Relaxed crystal structures

CsVBr3 (Pm-3m), relaxed in r2SCAN+rVV10:
{"group": "Pm-3m", "cell": {"a": 5.308}, "sites": [["Cs", "1a", 0, 0, 0], ["V", "1b", 0.5, 0.5, 0.5], ["Br", "3c", 0, 0.5, 0.5]]}

CsNiBr3 (P63/mmc), relaxed in r2SCAN+rVV10:
{"group": "P6_3/mmc", "cell": {"a": 7.384, "c": 12.108}, "sites": [["Cs", "2a", 0, 0, 0], ["Cs", "2c", "1/3", "2/3", 0.25], ["Ni", "4f", "1/3", "2/3", 0.6215], ["Br", "6g", 0.5, 0, 0], ["Br", "6h", 0.8231, 0.6462, 0.25]]}
